Relaxed point defects in Sr3Sc2N4 (C2/c)

Each is one defect in a periodic cell, named by the atoms that it adds and removes. Nearby atoms may have rearranged, and its site needn't be the most stable one. Unless it was free, the lattice is the bulk crystal's, which may come from another functional.

One N vacancy (N31Sc16Sr24, net moment 1 μB), relaxed in r2SCAN:
71
Lattice="0.1915 -9.2352 -6.1025 0 18.4705 0 11.2537 0 -0.1741" pbc="T T T"
N 7.145 -2.87 -6.111
N 7.119 6.349 -6.149
N 1.528 1.736 -5.949
Sr 7.082 3.305 -5.86
Sr 7.081 -5.965 -5.811
Sr 1.456 -1.354 -5.795
N 7.65 0.695 -5.762
Sr 1.414 7.82 -5.766
N 7.704 9.929 -5.752
N 2.092 -3.914 -5.693
Sc 9.089 -3.56 -5.673
N 2.041 5.311 -5.67
Sc 9.069 5.701 -5.673
Sc 3.498 1.064 -5.6
Sc 3.469 -8.215 -5.546
Sr 11.371 -5.636 -4.755
Sr 11.372 3.752 -4.766
Sr 5.778 -0.977 -4.632
Sr 5.795 8.221 -4.647
N 9.505 -3.945 -3.663
Sc 2.446 -3.556 -3.657
Sc 8.043 1.074 -3.745
Sc 8.076 10.296 -3.706
Sr 10.081 -1.325 -3.589
N 3.897 0.688 -3.581
N 9.499 5.319 -3.646
Sc 2.483 5.686 -3.64
Sr 10.13 7.957 -3.586
N 3.895 9.921 -3.572
Sr 4.498 3.301 -3.55
Sr 4.44 12.508 -3.472
N 10.001 1.729 -3.353
N 4.379 -2.868 -3.169
N 4.426 6.361 -3.18
N 7.041 2.898 -3.091
N 9.983 10.962 -3.145
N 7.035 12.124 -3.075
N 1.421 -1.737 -3.04
Sr 1.35 1.383 -2.973
N 1.441 7.447 -2.924
Sr 6.988 -3.304 -2.799
Sr 7.014 5.938 -2.759
N 7.565 -0.687 -2.709
N 2.005 3.922 -2.665
N 7.561 8.532 -2.703
Sc 8.996 3.546 -2.635
Sr 1.31 10.531 -2.606
Sc 8.987 12.779 -2.599
N 1.921 13.148 -2.619
Sc 3.344 -1.048 -2.537
Sc 3.38 8.166 -2.545
Sr 11.285 5.573 -1.689
Sr 11.275 14.824 -1.746
Sr 5.653 0.994 -1.598
Sr 5.687 10.213 -1.611
Sc 2.444 3.657 -0.685
Sc 7.981 8.172 -0.681
Sc 7.959 17.396 -0.697
Sr 9.942 1.293 -0.593
N 9.359 3.904 -0.597
Sc 2.338 12.789 -0.583
N 9.388 13.18 -0.584
N 3.791 8.553 -0.531
Sr 4.362 15.184 -0.466
N 3.756 17.796 -0.5
Sr 4.406 6.017 -0.428
Sr 9.972 10.586 -0.438
N 9.9 16.698 -0.276
N 9.923 7.496 -0.216
N 4.295 12.133 -0.155
N 4.272 2.806 -0.086
